Relaxed surfaces of SrNbTi8AlGa26O5 (I4mm)

Miller indices refer to the conventional cell with roughly a = 3.8 Å, c = 85.5 Å. A slab's termination, or an adsorbate's site, needn't be the most stable one. Unless it was free, the lattice is the bulk crystal's, which may come from another functional.

A (001) slab (1 Al, 26 Ga, 1 Nb, 5 O, 1 Sr and 8 Ti atoms), relaxed in r2SCAN with the first 30 atoms held:
42
Lattice="3.7984 0 0 0 3.7984 0 0 0 56.061" pbc="T T F"
Ga 1.899 0 12.058
Ga 0 1.899 12.058
Ti 1.899 1.899 14.117
Ga 0 0 14.296
Ga 1.899 0 16.339
Ga 0 1.899 16.339
Ti 0 0 18.48
Ga 1.899 1.899 18.556
Ga 1.899 0 20.68
Ga 0 1.899 20.68
Ti 1.899 1.899 22.838
Ga 0 0 22.862
Ga 1.899 0 25.018
Ga 0 1.899 25.018
Ti 0 0 27.188
Ga 1.899 1.899 27.185
Ga 1.899 0 29.356
Ga 0 1.899 29.356
Ga 0 0 31.508
Ti 1.899 1.899 31.54
Ga 1.899 0 33.694
Ga 0 1.899 33.694
Ga 1.899 1.899 35.823
Ti 0 0 35.893
Ga 1.899 0 38.031
Ga 0 1.899 38.031
Ga 0 0 40.06
Ti 1.899 1.899 40.284
Ga 1.899 0 42.271
Ga 0 1.899 42.271
Ga 1.899 0 7.623
Ga 0 1.899 7.623
Ga 1.899 1.899 9.801
Nb 0 0 9.853
O 1.899 0 44.256
O 0 1.899 44.256
Al 0 0 44.472
O 0 0 46.263
Sr 1.899 1.899 46.318
Ti 0 0 48.137
O 1.899 0 48.237
O 0 1.899 48.237
